Relaxed surfaces of SbY3Te2 (I4/mmm)

Miller indices refer to the conventional cell with roughly a = 4.3 Å, c = 18.6 Å. A slab's termination, or an adsorbate's site, needn't be the most stable one. Unless it was free, the lattice is the bulk crystal's, which may come from another functional.

A (110) slab (5 Sb, 10 Te and 15 Y atoms), relaxed in r2SCAN+rVV10:
30
Lattice="6.1413 0 0 -3.0707 9.2821 0 0 0 27.5826" pbc="T T F"
Sb 0 0 7.407
Te 3.071 3.143 7.392
Te 0 6.139 7.392
Y 3.071 0 7.827
Y 0 2.988 7.836
Y 3.071 6.294 7.836
Y 3.071 2.993 10.543
Y 0 6.29 10.543
Y 0 0 10.612
Sb 3.071 0 10.775
Te 0 3.154 10.781
Te 3.071 6.128 10.781
Sb 0 0 13.791
Y 3.071 0 13.791
Y 0 2.982 13.791
Te 3.071 3.142 13.791
Te 0 6.14 13.791
Y 3.071 6.3 13.791
Sb 3.071 0 16.808
Te 0 3.154 16.802
Te 3.071 6.128 16.802
Y 0 0 16.97
Y 3.071 2.993 17.039
Y 0 6.29 17.039
Y 0 2.988 19.747
Y 3.071 6.294 19.747
Y 3.071 0 19.756
Sb 0 0 20.176
Te 3.071 3.143 20.19
Te 0 6.139 20.19

A (001) slab (2 Sb, 4 Te and 6 Y atoms), relaxed in r2SCAN+rVV10:
12
Lattice="4.3426 0 0 0 4.3426 0 0 0 30.8924" pbc="T T F"
Te 0 0 7.478
Y 2.171 2.171 7.977
Y 0 0 10.716
Sb 2.171 2.171 10.879
Y 2.171 2.171 13.837
Te 0 0 13.914
Te 2.171 2.171 16.978
Y 0 0 17.055
Sb 0 0 20.013
Y 2.171 2.171 20.177
Y 0 0 22.915
Te 2.171 2.171 23.414

A (116) slab (5 Sb, 10 Te and 15 Y atoms), relaxed in r2SCAN+rVV10:
30
Lattice="6.1413 0 0 0 13.0774 0 0 0 28.4631" pbc="T T F"
Te 0 4.451 7.599
Y 3.071 4.527 8.149
Te 3.071 2.074 9.737
Sb 3.071 6.874 9.809
Y 0 6.433 10.042
Y 0 2.54 10.058
Te 0 0.025 11.887
Y 3.071 4.478 11.991
Te 0 8.863 11.961
Y 3.071 0.305 12.14
Sb 0 4.481 12.229
Y 3.071 8.538 12.247
Te 3.071 11.06 14.039
Y 0 2.262 14.232
Sb 3.071 2.262 14.232
Y 0 6.677 14.238
Y 0 10.925 14.225
Te 3.071 6.542 14.424
Sb 0 0.043 16.234
Y 3.071 9.064 16.217
Y 3.071 4.219 16.323
Y 3.071 0.047 16.472
Te 0 8.739 16.502
Te 0 4.5 16.576
Y 0 1.984 18.405
Y 0 11.169 18.421
Te 3.071 2.451 18.726
Sb 3.071 10.728 18.654
Y 3.071 13.075 20.315
Te 0 0.074 20.865

A (116) slab (8 Sb, 16 Te and 24 Y atoms), relaxed in r2SCAN+rVV10:
48
Lattice="6.1413 0 0 0 13.0774 0 0 0 35.0016" pbc="T T F"
Te 0 4.434 7.606
Y 3.071 4.474 8.174
Te 3.071 2.01 9.765
Sb 3.071 6.874 9.769
Y 0 2.517 10.045
Y 0 6.424 10.056
Te 0 0.018 11.878
Y 3.071 4.471 11.948
Te 0 8.913 11.959
Y 3.071 0.289 12.224
Sb 0 4.437 12.227
Y 3.071 8.567 12.182
Y 0 6.674 14.148
Te 3.071 10.976 14.13
Y 0 2.189 14.238
Y 0 11.093 14.22
Sb 3.071 2.343 14.263
Te 3.071 6.588 14.347
Sb 0 0.068 16.425
Y 3.071 0.092 16.365
Y 3.071 4.381 16.408
Te 0 4.473 16.432
Te 0 8.85 16.363
Y 3.071 8.929 16.45
Y 0 2.184 18.551
Te 3.071 2.263 18.639
Te 3.071 6.64 18.569
Y 0 6.732 18.594
Y 0 11.021 18.637
Sb 3.071 11.045 18.576
Te 0 4.525 20.655
Sb 0 8.77 20.738
Y 3.071 0.02 20.782
Y 3.071 8.924 20.763
Te 0 0.137 20.872
Y 3.071 4.439 20.854
Y 0 2.545 22.82
Sb 3.071 6.676 22.774
Y 0 10.824 22.777
Te 3.071 2.2 23.043
Y 0 6.641 23.054
Te 3.071 11.095 23.124
Y 3.071 4.689 24.946
Y 3.071 8.595 24.956
Sb 0 4.239 25.232
Te 0 9.103 25.236
Y 0 6.639 26.827
Te 3.071 6.678 27.395

A (114) slab (5 Sb, 10 Te and 15 Y atoms), relaxed in r2SCAN+rVV10:
30
Lattice="6.1413 0 0 3.0707 11.1299 0 0 0 29.0255" pbc="T T F"
Te 6.141 5.296 7.524
Y 3.071 5.432 8.073
Sb 3.071 8.043 9.271
Y 6.141 7.678 9.603
Te 3.071 3.345 10.122
Y 6.141 3.855 10.256
Te 6.141 10.426 11.047
Y 3.071 10.158 11.328
Y 3.071 6.069 11.86
Sb 6.141 6.109 12.088
Te 6.141 1.798 12.669
Y 3.071 1.91 12.788
Y 6.141 8.624 13.633
Te 3.071 8.566 13.787
Sb 3.071 4.352 14.513
Y 6.141 4.352 14.513
Te 3.071 0.139 15.239
Y 6.141 0.081 15.392
Y 3.071 6.795 16.237
Te 6.141 6.907 16.357
Sb 6.141 2.596 16.937
Y 3.071 2.636 17.166
Y 6.141 9.677 17.697
Te 3.071 9.409 17.979
Y 6.141 4.85 18.769
Te 3.071 5.36 18.904
Y 6.141 1.027 19.422
Sb 3.071 0.662 19.754
Y 3.071 3.273 20.952
Te 6.141 3.409 21.502

A (112) slab (5 Sb, 10 Te and 15 Y atoms), relaxed in r2SCAN+rVV10:
30
Lattice="6.1413 0 0 0 9.7769 0 0 0 28.943" pbc="T T F"
Te 0 5.982 7.461
Y 3.071 6.202 7.902
Sb 3.071 9.022 8.452
Y 0 8.796 8.835
Te 0 2.076 9.458
Y 3.071 1.854 9.822
Te 3.071 4.88 10.539
Y 0 5.044 10.451
Y 3.071 7.876 11.467
Sb 0 7.835 11.615
Y 0 0.964 12.389
Te 3.071 1.023 12.659
Y 3.071 4.098 13.445
Te 0 3.903 13.459
Y 0 6.884 14.472
Sb 3.071 6.884 14.472
Te 0 0.087 15.484
Y 3.071 9.669 15.498
Te 3.071 2.967 16.284
Y 0 3.027 16.554
Sb 0 5.933 17.328
Y 3.071 5.892 17.476
Te 3.071 8.887 18.404
Y 0 8.723 18.492
Y 3.071 2.137 19.121
Te 0 1.914 19.485
Y 0 4.971 20.108
Sb 3.071 4.745 20.491
Y 3.071 7.566 21.041
Te 0 7.786 21.482
